Relaxed structures: WMo9

Films of WMo9 were cut with (110) or (101) faces. Each has the bulk's composition, and bare surfaces. Indices refer to the conventional cell of the ordered crystal (P4/mmm). On the cubic axes of the simpler crystal in which Mo and W aren't told apart, (110) is of the type {110} and (101) is of the type {510}. The in-plane lattice was held at the bulk's, and all atoms relaxed.

The (101) surface of WMo9 (P4/mmm), 9.2 Å film, relaxed in r2SCAN:
30
Lattice="16.1065 0 0 0 3.1486 0 0 0 21.5945" pbc="T T F"
Mo 9.168 0 6.689
Mo 1.115 1.574 6.666
Mo 12.365 0 7.26
Mo 4.329 1.574 7.283
W 15.521 0 7.724
Mo 7.484 1.574 7.714
Mo 2.495 0 8.273
Mo 10.558 1.574 8.273
Mo 5.564 0 8.897
Mo 13.618 1.574 8.899
Mo 8.667 0 9.594
Mo 0.616 1.574 9.594
Mo 11.769 0 10.22
Mo 3.712 1.574 10.224
W 14.871 0 10.797
Mo 6.818 1.574 10.797
Mo 1.867 0 11.374
Mo 9.924 1.574 11.37
Mo 4.969 0 12
Mo 13.021 1.574 12.001
Mo 8.073 0 12.697
Mo 0.018 1.574 12.696
Mo 11.141 0 13.321
Mo 3.078 1.574 13.322
W 14.221 0 13.87
Mo 6.152 1.574 13.88
Mo 1.272 0 14.335
Mo 9.307 1.574 14.311
Mo 4.469 0 14.906
Mo 12.521 1.574 14.928

The (101) surface of WMo9 (P4/mmm), 9.2 Å film, relaxed in PBEsol:
30
Lattice="15.9852 0 0 0 3.1299 0 0 0 21.5945" pbc="T T F"
Mo 9.112 0 6.718
Mo 1.126 1.565 6.695
Mo 12.271 0 7.278
Mo 4.299 1.565 7.298
W 15.393 0 7.738
Mo 7.413 1.565 7.734
Mo 2.478 0 8.294
Mo 10.473 1.565 8.297
Mo 5.529 0 8.917
Mo 13.517 1.565 8.917
Mo 8.602 0 9.595
Mo 0.613 1.565 9.592
Mo 11.682 0 10.221
Mo 3.689 1.565 10.222
W 14.76 0 10.797
Mo 6.767 1.565 10.797
Mo 1.852 0 11.374
Mo 9.845 1.565 11.373
Mo 4.932 0 12
Mo 12.921 1.565 12.002
Mo 8.005 0 12.678
Mo 0.017 1.565 12.678
Mo 11.056 0 13.3
Mo 3.061 1.565 13.298
W 14.126 0 13.856
Mo 6.12 1.565 13.86
Mo 1.263 0 14.317
Mo 9.235 1.565 14.296
Mo 4.422 0 14.876
Mo 12.408 1.565 14.899
